Relaxed surfaces of SrH2F4 (Fddd)

Miller indices refer to the conventional cell with roughly a = 11.2 Å, b = 10.5 Å, c = 5.8 Å. A slab's termination, or an adsorbate's site, needn't be the most stable one. Unless it was free, the lattice is the bulk crystal's, which may come from another functional.

A (110) slab (24 F, 12 H and 6 Sr atoms), relaxed in r2SCAN:
42
Lattice="5.7025 0 0 0 7.7791 0 0 0 26.0901" pbc="T T F"
F 0.524 0.335 7.76
F 0.902 4.225 7.76
H 1.386 0.8 8.04
H 0.04 4.69 8.04
F 2.513 1.34 8.444
F 4.615 5.229 8.444
Sr 2.838 3.693 9.154
Sr 4.29 7.582 9.154
F 4.82 2.228 9.633
F 2.308 6.118 9.633
H 0 2.674 10.132
H 1.426 6.564 10.132
F 0.931 3.157 10.634
F 0.495 7.047 10.634
F 3.728 0.114 11.567
F 3.4 4.003 11.567
H 2.841 0.605 12.089
H 4.287 4.494 12.089
F 1.964 1.073 12.629
F 5.164 4.963 12.629
Sr 1.445 3.49 13.045
Sr 5.683 7.38 13.045
F 5.164 2.018 13.461
F 1.964 5.907 13.461
H 4.287 2.486 14.001
H 2.841 6.376 14.001
F 3.4 2.977 14.523
F 3.728 6.867 14.523
F 0.931 3.824 15.456
F 0.495 7.713 15.456
H 1.426 0.417 15.959
H 0 4.306 15.959
F 2.308 0.863 16.457
F 4.82 4.753 16.457
Sr 2.838 3.288 16.936
Sr 4.29 7.178 16.936
F 4.615 1.751 17.646
F 2.513 5.641 17.646
H 0.04 2.291 18.05
H 1.386 6.18 18.05
F 0.902 2.756 18.33
F 0.524 6.645 18.33

A (120) slab (40 F, 20 H and 10 Sr atoms), relaxed in r2SCAN:
70
Lattice="5.7025 0 0 -2.8513 12.4878 0 0 0 28.7545" pbc="T T F"
F -1.91 8.45 7.766
H 2.918 8.79 8.171
F 1.797 9.192 8.721
F 1.913 6.155 8.774
F -2.307 12.105 8.949
Sr -0.022 7.585 9.056
H 2.745 6.286 9.374
H -1.442 12.458 9.36
F 2.533 0.346 9.914
F 0.933 3.171 10.14
F 3.784 6.496 10.096
Sr 1.468 11.193 10.131
F -0.512 9.695 10.153
H 0.098 3.492 10.635
H -1.432 9.947 10.789
F 4.729 3.852 11.275
F 0.529 7.001 11.349
F 4.831 0.79 11.359
Sr 2.853 2.316 11.379
F 3.36 10.197 11.388
H 0.018 1.054 11.975
H 1.449 7.282 11.997
F 2.289 4.446 12.537
Sr 4.274 5.944 12.495
F 0.896 10.671 12.52
F 0.946 1.33 12.598
F 2.333 7.539 12.614
H 1.395 4.741 13.191
H 0.003 10.955 13.17
F -0.905 8.139 13.699
F 3.406 1.848 13.77
F 0.512 5.057 13.809
Sr 2.831 9.695 13.779
F -0.882 11.218 13.827
H -0.033 8.42 14.336
H 4.31 2.173 14.418
F 3.765 5.536 14.946
F 2.308 11.862 14.928
Sr 1.446 0.897 14.975
F 0.871 8.744 14.984
F -0.521 2.453 15.056
H 2.882 5.851 15.563
H 1.422 12.125 15.585
F 1.944 3.053 16.14
F 1.988 6.147 16.218
F 3.331 9.262 16.157
F 0.53 12.409 16.234
Sr 0.003 4.648 16.259
H 2.828 3.311 16.757
H -1.444 9.538 16.779
F 0.917 0.395 17.366
F 3.748 3.592 17.406
Sr 1.423 8.276 17.375
F -0.554 9.803 17.395
F -0.452 6.74 17.48
H 0.007 0.646 17.965
H -1.524 7.1 18.12
F 4.789 0.897 18.601
F 3.344 7.421 18.614
Sr -0.042 11.888 18.623
F 0.493 4.097 18.659
F 1.744 10.246 18.841
H 1.532 4.306 19.38
H 2.867 10.622 19.394
Sr 4.299 3.007 19.699
F -1.97 10.976 19.805
F 2.48 1.4 20.033
F 2.364 4.437 19.98
H 1.359 1.803 20.583
F 0.484 2.143 20.989

A (111) slab (24 F, 12 H and 6 Sr atoms), relaxed in r2SCAN:
42
Lattice="6.0691 0 0 1.3395 6.1762 0 0 0 29.2131" pbc="T T F"
F 6.009 6.086 8.738
H 3.57 0.298 8.811
F 2.471 0.33 8.979
H 1.49 3.37 9.024
F 2.323 4.023 8.964
F 6.536 2.687 9.119
Sr 4.664 4.131 9.653
Sr 0.387 0.523 10.379
F 4.367 1.974 10.732
H 3.27 1.867 11.145
F 6.332 4.851 11.293
F 2.241 1.844 11.53
F 3.294 5.056 11.456
H 6.523 4.427 12.35
H 3.435 4.478 12.444
F 6.094 0.948 12.902
H 5.094 0.769 13.325
F 3.619 3.881 13.366
F 6.686 4.015 13.378
F 4.03 0.556 13.794
Sr 2.026 2.03 14.004
Sr 5.11 4.692 15.209
F 3.105 6.165 15.419
F 6.519 2.706 15.835
F 3.516 2.84 15.847
H 2.042 5.952 15.888
F 7.111 5.773 16.311
H 3.701 2.244 16.769
H 0.612 2.294 16.863
F 4.894 4.878 17.683
F 3.841 1.665 17.757
F 0.804 1.87 17.92
H 3.866 4.854 18.068
F 2.769 4.747 18.481
Sr 5.409 0.022 18.834
Sr 2.472 2.591 19.56
F 6.669 4.034 20.094
F 3.325 0.215 20.234
F 4.813 2.699 20.249
H 5.646 3.351 20.189
H 2.226 0.247 20.402
F 1.126 0.635 20.475
